Relaxed point defects in Ag2CdGeTe4 (I-4)

Each is one defect in a periodic cell, named by the atoms that it adds and removes. Nearby atoms may have rearranged, and its site needn't be the most stable one. Unless it was free, the lattice is the bulk crystal's, which may come from another functional.

One Te vacancy (Ag12Cd6Ge6Te23, charge +2), relaxed in r2SCAN:
47
Lattice="3.2142 -9.6427 -6.2524 3.2142 9.6427 -6.2524 9.6427 -3.2142 6.2524" pbc="T T T"
Ag 6.454 -3.165 -9.353
Te 8.156 -4.85 -7.866
Te 11.117 -1.531 -7.895
Te 8.136 1.581 -7.877
Te 4.729 4.881 -7.906
Te 4.729 -1.593 -7.848
Cd 6.398 -6.415 -6.275
Cd 6.416 0.044 -6.284
Cd 12.847 -0.001 -6.26
Ag 3.22 -3.24 -6.232
Ag 9.655 -3.186 -6.242
Te 4.782 1.733 -4.678
Te 11.261 1.767 -4.685
Te 7.91 4.759 -4.685
Te 7.962 -8.078 -4.584
Te 4.882 -4.712 -4.619
Te 11.321 -4.712 -4.625
Te 7.956 -1.691 -4.648
Te 14.424 -1.714 -4.634
Te 4.855 8.158 -4.625
Ag 10.088 -0.397 -3.531
Ge 6.257 3.339 -3.288
Ag 3.221 -6.432 -3.153
Ag 3.156 0.048 -3.171
Ge 6.402 -9.607 -3.116
Ag 9.687 -6.417 -3.103
Ge 6.441 -3.216 -3.136
Ge 12.924 -3.243 -3.125
Ge 12.853 3.191 -3.142
Te 4.935 -1.587 -1.72
Te 11.3 4.786 -1.739
Te 11.366 -8.084 -1.612
Te 7.929 -4.774 -1.65
Te 11.411 -1.767 -1.586
Te 1.483 1.63 -1.59
Cd 3.175 -3.085 -0.1
Ag 12.826 0.033 -0.124
Ag 6.369 -6.346 -0.024
Cd 9.644 -3.305 0.005
Ag 12.79 6.378 -0.032
Ag 6.07 -0.409 0.411
Cd 10.167 3.507 0.423
Te 11.211 -4.968 1.639
Te 8.169 -1.547 1.635
Te 11.333 1.385 1.731
Ag 6.33 -3.152 3.039
Ge 9.63 -0.018 3.189

One Te vacancy (Ag12Cd6Ge6Te23, charge +1, atomic moments summing to 0.7 μB), relaxed in r2SCAN:
47
Lattice="3.2142 -9.6427 -6.2524 3.2142 9.6427 -6.2524 9.6427 -3.2142 6.2524" pbc="T T T"
Ag 6.464 -3.174 -9.358
Ge 9.603 0.037 -9.369
Te 8.17 -4.871 -7.92
Te 4.724 -1.58 -7.872
Te 11.107 -1.536 -7.902
Te 8.131 1.574 -7.86
Te 4.733 4.9 -7.901
Cd 6.438 -6.367 -6.305
Ag 9.618 -3.211 -6.273
Cd 12.83 -0.005 -6.262
Cd 6.355 0.077 -6.251
Ag 3.23 -3.232 -6.236
Te 7.936 -1.69 -4.674
Te 11.251 1.775 -4.699
Te 7.872 4.75 -4.662
Te 7.949 -8.086 -4.598
Te 4.881 -4.717 -4.616
Te 11.303 -4.699 -4.64
Te 14.41 -1.71 -4.63
Te 4.828 1.784 -4.644
Te 4.85 8.172 -4.641
Ag 10.056 -0.387 -3.549
Ag 3.173 0.091 -3.202
Ag 3.219 -6.433 -3.139
Ag 9.68 -6.424 -3.121
Ge 6.44 -3.207 -3.141
Ge 12.895 -3.233 -3.118
Ge 12.849 3.189 -3.147
Ge 6.516 3.107 -3.045
Te 7.924 -4.774 -1.661
Te 4.926 -1.583 -1.727
Te 11.28 4.784 -1.75
Te 11.357 -8.082 -1.611
Te 11.388 -1.736 -1.596
Te 1.485 1.645 -1.584
Cd 3.214 -3.109 -0.062
Ag 12.863 0.024 -0.118
Ag 6.338 -6.317 -0.012
Cd 9.65 -3.307 -0.01
Ag 12.775 6.386 -0.046
Ag 6.077 -0.419 0.405
Cd 10.151 3.508 0.422
Te 11.212 -4.96 1.643
Te 8.177 -1.55 1.637
Te 11.326 1.385 1.717
Ag 6.305 -3.157 3
Ge 9.633 -0.012 3.187

One Ge vacancy (Ag12Cd6Ge5Te24, charge -4), relaxed in r2SCAN:
47
Lattice="3.2142 -9.6427 -6.2524 3.2142 9.6427 -6.2524 9.6427 -3.2142 6.2524" pbc="T T T"
Ag 6.572 -3.211 -9.228
Ag 6.373 3.182 -9.244
Te 4.719 -1.555 -7.933
Te 11.1 -1.557 -7.897
Te 8.158 1.547 -7.776
Te 4.701 4.902 -7.759
Cd 6.516 -6.184 -6.327
Ag 9.442 -3.257 -6.346
Ag 3.229 -3.22 -6.266
Cd 12.803 -0.012 -6.251
Ag 3.252 3.045 -6.193
Cd 6.217 0.092 -6.139
Te 7.986 -8.176 -4.753
Te 11.33 -4.704 -4.81
Te 7.948 -1.69 -4.639
Te 14.41 -1.729 -4.624
Te 11.279 1.718 -4.617
Te 4.932 8.146 -4.648
Te 4.822 -4.732 -4.546
Te 4.972 1.832 -4.486
Te 7.879 4.606 -4.479
Ag 9.669 -6.424 -3.305
Ag 3.232 0.115 -3.291
Ge 12.805 -3.266 -3.171
Ag 9.567 6.316 -3.213
Ge 6.426 -9.571 -3.139
Ge 6.412 -3.167 -3.128
Ge 12.873 3.188 -3.1
Ag 9.516 0.067 -2.996
Te 5.023 4.652 -1.775
Te 11.322 -8.084 -1.652
Te 7.954 -4.779 -1.71
Te 11.339 -1.655 -1.698
Te 7.823 1.759 -1.726
Te 4.93 -1.598 -1.649
Te 1.51 1.708 -1.577
Te 11.344 4.696 -1.596
Ag 6.653 -0.019 -0.054
Cd 9.613 2.917 -0.069
Cd 9.637 -3.203 -0.035
Ag 0.017 -0.036 -0.022
Ag 6.384 -6.247 0.067
Cd 3.465 -3.285 0.1
Te 11.203 -4.913 1.632
Te 8.088 -1.58 1.711
Te 11.283 1.486 1.696
Ge 9.671 -0.004 3.123

One Ge vacancy (Ag12Cd6Ge5Te24, charge -2, atomic moments summing to 1.3 μB), relaxed in r2SCAN:
47
Lattice="3.2142 -9.6427 -6.2524 3.2142 9.6427 -6.2524 9.6427 -3.2142 6.2524" pbc="T T T"
Ag 6.519 -3.241 -9.311
Ag 6.415 3.205 -9.273
Te 4.719 -1.577 -7.927
Te 11.129 -1.543 -7.922
Te 8.139 1.544 -7.77
Te 4.703 4.868 -7.761
Cd 6.529 -6.271 -6.372
Ag 3.219 -3.218 -6.253
Ag 9.543 -3.196 -6.3
Cd 12.826 -0.015 -6.262
Cd 6.202 0.082 -6.152
Ag 3.267 3.05 -6.149
Ag 9.573 3.346 -6.149
Cd 6.601 6.345 -6.12
Te 7.976 -8.153 -4.712
Te 11.319 -4.705 -4.743
Te 4.856 -4.758 -4.611
Te 7.931 -1.697 -4.643
Te 14.425 -1.714 -4.622
Te 11.281 1.712 -4.616
Te 4.905 8.151 -4.643
Te 4.996 1.82 -4.431
Te 7.889 4.618 -4.417
Ag 3.263 0.069 -3.274
Ag 9.645 -6.413 -3.236
Ge 12.836 -3.246 -3.167
Ge 6.409 -9.581 -3.126
Ge 6.414 -3.217 -3.136
Ag 9.562 0.036 -3.053
Ge 12.871 3.176 -3.09
Te 7.919 -4.798 -1.651
Te 11.354 -1.667 -1.657
Te 7.814 1.724 -1.742
Te 5.06 4.747 -1.745
Te 11.334 -8.078 -1.65
Te 4.911 -1.662 -1.645
Te 1.519 1.684 -1.633
Te 11.352 4.743 -1.631
Ag 6.526 0.002 -0.067
Cd 9.587 3.047 -0.114
Cd 9.649 -3.233 -0.02
Ag 0.018 -0.012 -0.026
Te 8.092 -1.513 1.63
Te 11.24 1.492 1.628
Te 11.205 -4.939 1.654
Ag 6.404 -3.268 3.003
Ge 9.664 0.014 3.116

One Ge vacancy (Ag12Cd6Ge5Te24, charge -3, atomic moments summing to 0.7 μB), relaxed in r2SCAN:
47
Lattice="3.2142 -9.6427 -6.2524 3.2142 9.6427 -6.2524 9.6427 -3.2142 6.2524" pbc="T T T"
Ag 6.55 -3.249 -9.309
Ag 6.401 3.203 -9.258
Te 4.727 -1.58 -7.939
Te 11.115 -1.565 -7.907
Te 8.156 1.553 -7.771
Te 4.709 4.898 -7.765
Cd 6.525 -6.253 -6.323
Ag 3.221 -3.212 -6.254
Ag 9.5 -3.225 -6.295
Cd 12.811 -0.015 -6.26
Cd 6.197 0.105 -6.171
Ag 3.272 3.068 -6.179
Te 11.323 -4.7 -4.755
Te 7.976 -8.182 -4.704
Te 4.931 8.122 -4.656
Te 4.84 -4.743 -4.58
Te 7.927 -1.674 -4.647
Te 14.424 -1.717 -4.622
Te 11.272 1.726 -4.629
Te 4.96 1.81 -4.464
Te 7.863 4.6 -4.434
Ag 9.655 -6.426 -3.252
Ag 3.234 0.078 -3.272
Ge 12.832 -3.25 -3.166
Ag 9.587 6.337 -3.249
Ge 6.404 -9.595 -3.121
Ge 6.415 -3.189 -3.135
Ag 9.547 0.054 -3.057
Ge 12.87 3.183 -3.1
Te 7.939 -4.786 -1.688
Te 4.929 -1.621 -1.658
Te 11.352 -1.649 -1.679
Te 7.804 1.734 -1.728
Te 5.046 4.688 -1.72
Te 11.335 -8.084 -1.647
Te 1.516 1.694 -1.598
Te 11.348 4.725 -1.616
Cd 9.583 3.01 -0.097
Cd 9.637 -3.21 -0.038
Ag 0.023 -0.032 -0.013
Ag 6.584 0.003 -0.038
Ag 6.356 -6.237 0.09
Cd 3.479 -3.308 0.095
Te 11.193 -4.921 1.634
Te 11.26 1.494 1.643
Te 8.096 -1.547 1.676
Ge 9.674 0.005 3.119

One Ge vacancy (Ag12Cd6Ge5Te24, charge -1, atomic moments summing to 0.7 μB), relaxed in r2SCAN:
47
Lattice="3.2142 -9.6427 -6.2524 3.2142 9.6427 -6.2524 9.6427 -3.2142 6.2524" pbc="T T T"
Ag 6.522 -3.243 -9.316
Ag 6.419 3.215 -9.275
Te 4.711 -1.591 -7.932
Te 11.123 -1.551 -7.915
Te 8.138 1.551 -7.772
Te 4.7 4.87 -7.767
Cd 6.541 -6.284 -6.377
Ag 9.548 -3.193 -6.274
Cd 12.831 -0.014 -6.277
Ag 3.214 -3.21 -6.24
Cd 6.193 0.089 -6.187
Ag 3.272 3.064 -6.146
Ag 9.566 3.361 -6.143
Te 7.976 -8.154 -4.696
Te 11.309 -4.708 -4.728
Te 4.858 -4.763 -4.628
Te 7.929 -1.676 -4.647
Te 14.431 -1.707 -4.626
Te 11.266 1.711 -4.624
Te 4.906 8.127 -4.648
Te 4.985 1.801 -4.422
Te 7.875 4.613 -4.395
Ag 9.642 -6.414 -3.214
Ge 6.416 -3.223 -3.153
Ge 12.846 -3.244 -3.179
Ag 3.26 0.053 -3.242
Ge 6.403 -9.592 -3.125
Ag 9.579 0.031 -3.066
Ge 12.861 3.178 -3.102
Te 4.93 -1.655 -1.651
Te 11.366 -1.664 -1.652
Te 7.805 1.714 -1.748
Te 5.08 4.76 -1.733
Te 11.342 -8.072 -1.647
Te 7.91 -4.799 -1.648
Te 1.521 1.678 -1.634
Te 11.35 4.747 -1.628
Cd 9.574 3.063 -0.122
Cd 9.647 -3.232 -0.034
Ag 0.022 -0.018 -0.019
Ag 6.53 0.019 -0.047
Cd 3.408 -3.3 0.103
Te 8.088 -1.519 1.627
Te 11.248 1.492 1.627
Te 11.198 -4.935 1.654
Ag 6.401 -3.267 3.016
Ge 9.659 0.014 3.115

One interstitial Te atom (Ag12Cd6Ge6Te25, charge -2), loosely relaxed in r2SCAN:
49
Lattice="3.2142 -9.6427 -6.2524 3.2142 9.6427 -6.2524 9.6427 -3.2142 6.2524" pbc="T T T"
Ge 9.607 -0.05 -9.37
Ag 5.985 -3.678 -9.019
Te 4.967 4.926 -8.322
Te 8.096 1.528 -7.888
Te 8.135 -4.967 -7.783
Te 4.645 -1.536 -7.833
Te 11.02 -1.539 -7.721
Ag 3.625 3.204 -6.686
Ag 9.62 3.194 -6.27
Cd 6.259 6.452 -6.286
Cd 6.567 -6.689 -6.156
Cd 6.366 0.003 -6.207
Cd 12.842 0.005 -6.166
Ag 9.511 -3.23 -6.128
Ag 3.278 9.373 -6.127
Te 4.977 -4.689 -4.838
Te 14.401 -1.821 -4.684
Te 7.847 4.656 -4.716
Te 11.323 -4.72 -4.636
Te 11.218 1.703 -4.578
Te 4.77 1.754 -4.642
Te 8.114 -8.291 -4.521
Te 7.946 -1.645 -4.515
Te 4.778 7.919 -4.359
Ag 3.434 -6.568 -3.454
Ag 2.94 0.251 -3.156
Ag 9.738 -6.439 -3.132
Ge 6.312 -3.202 -3.148
Ge 12.8 -3.175 -3.087
Ge 6.387 3.179 -3.112
Ag 9.217 6.421 -3.108
Ag 9.616 0.047 -2.931
Ge 13.683 -8.758 -2.544
Te 11.411 5.063 -1.946
Te 7.821 -4.862 -1.79
Te 4.66 -1.649 -1.824
Te 11.262 -8.076 -1.512
Te 11.326 -1.687 -1.48
Te 7.897 1.766 -1.491
Te 1.389 1.679 -1.39
Ag 6.251 -0.148 -0.222
Cd 9.784 3.563 -0.199
Cd 9.319 -3.282 -0.024
Ag 12.733 -6.377 0.061
Te 12.049 2.263 0.828
Te 9.897 0.205 1.217
Te 11.105 -4.798 1.55
Te 7.679 -1.707 1.524
Ge 9.628 -6.362 3.022

One interstitial Te atom (Ag12Cd6Ge6Te25, charge -1, atomic moments summing to 0.7 μB), relaxed in r2SCAN:
49
Lattice="3.2142 -9.6427 -6.2524 3.2142 9.6427 -6.2524 9.6427 -3.2142 6.2524" pbc="T T T"
Ge 9.62 -0.057 -9.369
Ag 6 -3.662 -9.05
Te 4.926 4.938 -8.295
Te 8.113 1.523 -7.895
Te 8.127 -4.959 -7.785
Te 4.634 -1.55 -7.82
Te 11.035 -1.556 -7.737
Ag 3.571 3.211 -6.649
Ag 9.615 3.198 -6.282
Cd 6.263 6.465 -6.288
Cd 6.569 -6.696 -6.161
Cd 6.388 -0.006 -6.232
Cd 12.827 -0.003 -6.17
Ag 9.526 -3.234 -6.14
Ag 3.27 9.408 -6.106
Te 4.958 -4.705 -4.817
Te 14.396 -1.799 -4.667
Te 4.77 1.738 -4.664
Te 7.852 4.666 -4.723
Te 11.325 -4.735 -4.641
Te 11.219 1.72 -4.596
Te 8.127 -8.275 -4.494
Te 7.945 -1.663 -4.537
Te 4.787 7.944 -4.363
Ag 3.415 -6.558 -3.408
Ge 6.314 -3.204 -3.159
Ge 6.352 3.206 -3.151
Ag 9.744 -6.42 -3.112
Ge 12.828 -3.209 -3.111
Ag 2.979 0.232 -3.136
Ag 9.259 6.405 -3.107
Ag 9.62 0.04 -2.991
Ge 13.698 -8.738 -2.466
Te 11.388 5.041 -1.884
Te 7.817 -4.845 -1.778
Te 4.702 -1.645 -1.789
Te 11.341 -1.694 -1.57
Te 7.847 1.721 -1.585
Te 11.266 -8.074 -1.503
Te 1.395 1.672 -1.399
Cd 9.666 3.491 -0.266
Ag 6.264 -0.126 -0.161
Cd 9.365 -3.243 -0.08
Ag 12.718 -6.382 0.092
Te 12 2.261 0.807
Te 9.95 0.181 1.281
Te 11.097 -4.771 1.563
Te 7.738 -1.694 1.578
Ge 9.612 -6.347 3.014

One interstitial Ag atom (Ag13Cd6Ge6Te24, charge +1), relaxed in r2SCAN:
49
Lattice="3.2142 -9.6427 -6.2524 3.2142 9.6427 -6.2524 9.6427 -3.2142 6.2524" pbc="T T T"
Ag 6.431 -0.023 -12.464
Ag 6.239 -3.183 -9.376
Ge 9.63 0.01 -9.365
Te 8.039 -4.874 -7.915
Te 11.14 -1.572 -7.913
Te 8.144 1.602 -7.91
Te 4.753 4.929 -7.897
Te 4.731 -1.326 -7.794
Ag 9.512 -3.171 -6.386
Ag 3.397 3.139 -6.355
Cd 6.434 -6.479 -6.221
Cd 12.665 -0.058 -6.115
Cd 6.61 0.117 -6.094
Te 4.891 -4.68 -4.682
Te 11.327 -4.581 -4.685
Te 8.009 -8.156 -4.591
Te 8.049 -1.727 -4.571
Te 14.443 -1.648 -4.64
Te 4.866 1.695 -4.569
Te 11.234 1.784 -4.601
Te 7.965 4.711 -4.634
Te 4.842 8.131 -4.568
Ag 3.231 -6.349 -3.173
Ag 9.816 -6.461 -3.146
Ag 12.887 -6.427 -3.134
Ge 6.444 -3.231 -3.13
Ge 12.853 -3.048 -3.114
Ag 3.205 -0.092 -3.144
Ag 9.596 0.092 -3.084
Ge 6.393 3.263 -3.118
Ag 9.64 6.383 -3.148
Te 7.974 -4.811 -1.698
Te 11.345 -8.303 -1.574
Te 4.961 -1.681 -1.628
Te 11.305 -1.583 -1.609
Te 1.539 1.558 -1.609
Te 7.853 1.701 -1.593
Te 11.379 4.784 -1.626
Ag 6.426 -6.371 -0.05
Ag 12.879 -6.449 -0.148
Cd 9.659 3.209 -0.06
Cd 9.648 -3.268 -0.026
Cd 3.214 -3.164 0.035
Ag 6.412 -0.02 0.02
Te 11.222 -4.986 1.569
Te 8.066 -1.58 1.589
Te 11.192 1.348 1.57
Ge 9.65 -6.412 3.119
Ge 9.649 -0.179 3.126

One interstitial Cd atom (Ag12Cd7Ge6Te24, charge +1, atomic moments summing to 0.7 μB), relaxed in r2SCAN:
49
Lattice="3.2142 -9.6427 -6.2524 3.2142 9.6427 -6.2524 9.6427 -3.2142 6.2524" pbc="T T T"
Ag 6.297 -3.157 -9.351
Ge 9.608 -0.012 -9.36
Te 8.017 -4.898 -7.93
Te 11.152 -1.565 -7.908
Te 8.116 1.584 -7.918
Te 4.75 4.943 -7.9
Te 4.822 -1.34 -7.722
Ag 9.501 -3.186 -6.445
Ag 3.288 -3.249 -6.339
Ag 3.4 3.189 -6.323
Ag 3.24 -9.611 -6.236
Cd 6.434 -6.493 -6.215
Cd 12.623 -0.056 -6.056
Cd 6.703 0.111 -6.003
Te 11.285 -4.705 -4.753
Te 14.478 -1.587 -4.68
Te 7.986 -8.19 -4.59
Te 4.916 -4.717 -4.642
Te 4.867 1.69 -4.594
Te 11.204 1.824 -4.605
Te 7.956 4.712 -4.631
Te 4.832 8.135 -4.603
Te 8.129 -1.775 -4.546
Ag 9.747 -6.49 -3.163
Ag 3.208 -6.339 -3.166
Ag 3.233 -0.126 -3.18
Cd 12.886 -6.35 -3.054
Ge 6.474 -3.243 -3.127
Ge 12.835 -2.992 -3.093
Ag 9.616 0.107 -3.087
Ge 6.378 3.251 -3.129
Ag 9.625 6.354 -3.123
Te 7.983 -4.815 -1.674
Te 1.584 1.558 -1.659
Te 11.357 -8.303 -1.566
Te 4.973 -1.694 -1.641
Te 7.805 1.639 -1.645
Te 11.41 4.799 -1.626
Te 11.256 -1.474 -1.53
Cd 9.609 3.195 -0.213
Ag 6.381 -6.367 -0.078
Cd 3.22 -3.165 0.025
Cd 9.653 -3.227 -0.034
Ag 6.399 -0.048 0.037
Te 11.22 -4.98 1.54
Te 8.035 -1.6 1.609
Te 11.143 1.413 1.577
Ge 9.658 -6.401 3.103
Ge 9.644 -0.208 3.115

One interstitial Ge atom (Ag12Cd6Ge7Te24, charge +2), loosely relaxed in r2SCAN:
49
Lattice="3.2142 -9.6427 -6.2524 3.2142 9.6427 -6.2524 9.6427 -3.2142 6.2524" pbc="T T T"
Ag 6.47 -0.052 -12.429
Ag 6.4 -3.228 -9.373
Ag 6.424 3.213 -9.378
Ge 9.63 -0.058 -9.26
Te 8.188 -4.851 -7.916
Te 4.727 -1.564 -7.868
Te 8.148 1.567 -7.877
Te 4.749 4.892 -7.887
Te 11.173 -1.586 -7.825
Cd 6.378 -6.275 -6.351
Cd 6.441 0.006 -6.253
Ag 3.285 3.217 -6.284
Ag 9.612 -3.214 -6.228
Cd 12.841 -0.017 -6.183
Ag 9.633 3.173 -6.23
Cd 6.44 6.402 -6.205
Te 11.372 -4.692 -4.67
Te 7.892 -8.129 -4.636
Te 4.832 -4.695 -4.622
Te 7.985 -1.706 -4.625
Te 14.439 -1.735 -4.618
Te 4.878 1.702 -4.636
Te 11.326 1.737 -4.62
Te 8.01 4.693 -4.607
Te 4.915 8.125 -4.565
Ge 10.838 -7.871 -4.544
Ag 9.272 -6.005 -3.406
Ag 3.226 -0.032 -3.192
Ag 9.709 -0.029 -3.194
Ge 6.429 3.204 -3.154
Ge 12.9 -3.193 -3.072
Ge 6.367 -3.135 -3.142
Ag 9.64 6.398 -3.094
Te 11.376 -8.19 -1.721
Te 7.966 1.625 -1.695
Te 7.794 -4.665 -1.572
Te 4.881 -1.628 -1.603
Te 11.389 -1.636 -1.629
Te 1.587 1.539 -1.559
Te 11.416 4.793 -1.621
Ag 12.825 -6.456 -0.072
Cd 9.752 3.165 -0.079
Cd 9.691 -3.216 -0.048
Ag 6.433 -0.019 -0.009
Te 11.203 -4.945 1.581
Te 11.247 1.421 1.645
Te 8.125 -1.545 1.668
Ge 9.678 -6.419 3.126
Ge 9.783 -0.143 3.179

Te in place of one Ag atom (Ag11Cd6Ge6Te25, charge +3), loosely relaxed in r2SCAN:
48
Lattice="3.2142 -9.6427 -6.2524 3.2142 9.6427 -6.2524 9.6427 -3.2142 6.2524" pbc="T T T"
Ag 6.319 -3.297 -9.319
Te 8.143 -4.87 -7.889
Te 4.729 -1.556 -7.852
Te 11.091 -1.578 -7.889
Te 4.684 4.861 -7.865
Te 8.118 1.572 -7.826
Ag 3.243 -3.241 -6.272
Ag 9.619 -3.225 -6.241
Cd 6.436 -0.023 -6.191
Cd 6.515 -6.357 -6.123
Te 8.017 -8.183 -4.625
Te 4.867 -4.691 -4.609
Te 11.284 -4.71 -4.64
Te 7.995 -1.734 -4.61
Te 4.869 1.711 -4.624
Te 11.296 1.71 -4.607
Te 7.993 4.689 -4.634
Te 14.316 -1.569 -4.505
Te 4.942 7.977 -4.46
Ag 3.268 -0.066 -3.187
Ge 6.447 -9.552 -3.058
Ag 3.276 -6.373 -3.069
Ag 9.606 -6.399 -3.142
Ge 12.808 -3.299 -3.066
Ge 6.438 -3.207 -3.112
Ag 9.622 -0.01 -3.144
Ge 6.42 3.21 -3.127
Te 1.632 1.787 -1.769
Te 11.254 4.709 -1.763
Te 11.368 -1.653 -1.666
Te 7.943 1.666 -1.653
Te 11.351 -8.044 -1.649
Te 7.923 -4.767 -1.633
Te 4.955 -1.639 -1.626
Cd 9.563 -9.571 -0.128
Cd 3.296 -3.276 -0.092
Ag 6.468 -6.43 -0.005
Cd 9.649 -3.215 -0.044
Ag 12.862 -0.059 -0.013
Te 0.026 0.014 -0.002
Ag 6.469 0.009 -0.029
Cd 9.585 3.156 0.082
Te 11.24 -4.918 1.563
Te 8.073 -1.531 1.59
Te 11.211 1.44 1.6
Ge 9.745 -6.457 3.031
Ag 6.341 -3.152 3.044
Ge 9.536 0.043 3.056

Te in place of one Ag atom (Ag11Cd6Ge6Te25, charge +1), loosely relaxed in r2SCAN:
48
Lattice="3.2142 -9.6427 -6.2524 3.2142 9.6427 -6.2524 9.6427 -3.2142 6.2524" pbc="T T T"
Ag 6.424 0.013 -12.412
Ag 6.416 -3.246 -9.392
Te 4.538 5.034 -8.055
Te 8.265 1.316 -8.021
Te 8.129 -4.895 -7.879
Te 4.663 -1.654 -7.835
Te 11.255 -1.677 -7.842
Ag 9.649 -3.27 -6.252
Cd 6.328 0.004 -6.264
Cd 6.457 -6.495 -6.224
Cd 12.895 -0.026 -6.184
Ag 3.189 -3.259 -6.106
Te 8.086 -1.598 -4.701
Te 4.848 1.771 -4.67
Te 11.275 1.799 -4.739
Te 7.98 4.678 -4.723
Te 4.907 8.031 -4.683
Te 8.025 -8.184 -4.592
Te 11.153 -4.862 -4.579
Te 5.095 -4.543 -4.528
Te 14.258 -1.91 -4.457
Ge 6.583 -9.877 -3.212
Ag 9.722 0.087 -3.189
Ge 6.43 3.237 -3.161
Te 3.323 -6.405 -3.119
Ge 6.616 -3.006 -3.056
Ag 3.216 0.088 -3.122
Ag 9.586 -6.53 -2.986
Ge 12.67 -3.407 -3.03
Te 7.947 1.672 -1.701
Te 7.962 -4.691 -1.585
Te 11.323 -1.65 -1.642
Te 4.967 -1.567 -1.634
Te 1.472 1.657 -1.572
Te 11.252 4.871 -1.568
Te 11.398 -8.12 -1.537
Ag 6.359 -6.452 -0.187
Cd 3.261 -3.252 -0.13
Ag 12.872 0.041 -0.09
Ag 6.488 0.066 -0.018
Cd 9.592 3.184 0.022
Cd 9.646 -3.126 0.057
Te 11.196 1.478 1.61
Te 11.193 -4.845 1.651
Te 8.064 -1.457 1.657
Ge 9.466 -6.227 3.046
Ag 6.408 -3.265 3.044
Ge 9.65 0.002 3.156

Te in place of one Ge atom (Ag12Cd6Ge5Te25, charge +1, atomic moments summing to 0.7 μB), relaxed in r2SCAN:
48
Lattice="3.2142 -9.6427 -6.2524 3.2142 9.6427 -6.2524 9.6427 -3.2142 6.2524" pbc="T T T"
Ag 6.392 -3.169 -9.373
Ge 9.641 -0.023 -9.387
Ag 6.386 3.209 -9.378
Te 4.661 -1.569 -7.875
Te 11.149 -1.566 -7.895
Te 8.151 1.552 -7.92
Te 4.689 4.884 -7.891
Te 7.992 -4.7 -7.68
Cd 6.468 -0.051 -6.34
Cd 12.869 -0.026 -6.259
Cd 6.35 -6.453 -6.166
Ag 9.697 -3.161 -6.175
Ag 3.214 9.618 -6.249
Te 8.186 4.86 -4.851
Te 4.755 1.568 -4.753
Te 7.978 -8.155 -4.613
Te 4.827 -4.696 -4.585
Te 11.311 -4.736 -4.616
Te 7.974 -1.697 -4.613
Te 14.419 -1.735 -4.628
Te 11.302 1.689 -4.638
Te 4.871 8.123 -4.628
Ag 9.646 -6.444 -3.142
Ge 6.409 -3.193 -3.13
Ge 12.856 -3.215 -3.135
Ag 3.127 -0.028 -3.132
Ag 9.68 -0.022 -3.134
Ge 12.819 3.212 -3.125
Te 6.435 3.267 -3.122
Te 7.946 -4.741 -1.673
Te 4.946 -1.598 -1.662
Te 11.353 -8.094 -1.63
Te 11.348 -1.681 -1.64
Te 1.493 1.655 -1.607
Te 11.337 4.777 -1.636
Te 8.048 1.51 -1.478
Ag 6.523 -6.484 -0.094
Cd 3.199 -3.147 -0.085
Ag 12.837 -6.454 0.005
Cd 9.649 -3.234 0.004
Ag 12.843 -0.016 -0.047
Ag 6.417 -0.052 0.082
Cd 9.718 3.216 0.062
Te 11.171 -4.968 1.62
Te 8.145 -1.496 1.642
Te 11.256 1.472 1.655
Ag 6.459 -3.17 3.103
Ge 9.666 0.017 3.155

Ag in place of one Te atom (Ag13Cd6Ge6Te23, charge +1), relaxed in r2SCAN:
48
Lattice="3.2142 -9.6427 -6.2524 3.2142 9.6427 -6.2524 9.6427 -3.2142 6.2524" pbc="T T T"
Ge 9.538 0.033 -9.379
Ag 6.497 -3.292 -9.313
Te 8.252 -4.968 -7.894
Te 4.736 -1.589 -7.886
Te 11.014 -1.565 -7.907
Te 8.087 1.572 -7.85
Te 4.705 4.884 -7.911
Cd 6.461 -6.431 -6.311
Ag 15.901 -3.226 -6.284
Cd 12.751 -0.067 -6.298
Ag 3.305 3.204 -6.252
Ag 3.243 -3.233 -6.243
Ag 9.547 -3.217 -6.23
Cd 6.349 0.034 -6.211
Te 7.811 4.854 -4.75
Te 11.223 1.808 -4.664
Te 7.936 -8.129 -4.579
Te 4.916 -4.725 -4.644
Te 11.279 -4.696 -4.636
Te 7.963 -1.664 -4.6
Te 14.347 -1.678 -4.617
Te 4.981 1.817 -4.567
Te 4.751 8.176 -4.626
Ag 9.906 -0.194 -3.308
Ag 3.226 -6.412 -3.161
Ag 3.222 0.156 -3.184
Ag 9.677 -6.449 -3.124
Ge 6.441 -3.213 -3.123
Ge 12.877 -3.241 -3.105
Ge 6.735 3.112 -3.011
Ag 9.247 2.703 -2.624
Te 11.203 4.711 -1.771
Te 7.931 -4.783 -1.659
Te 4.92 -1.585 -1.726
Te 11.319 -8.097 -1.567
Te 11.418 -1.69 -1.564
Te 1.445 1.618 -1.579
Cd 3.104 -3.032 -0.108
Ag 6.294 -6.3 -0.022
Cd 9.679 -3.297 -0.045
Cd 9.902 3.308 0.315
Ag 6.06 -0.472 0.434
Te 11.259 -4.919 1.637
Te 8.193 -1.562 1.632
Te 11.27 1.379 1.718
Ag 6.263 -3.091 2.952
Ge 9.694 -6.427 3.083
Ge 9.605 -0.019 3.206
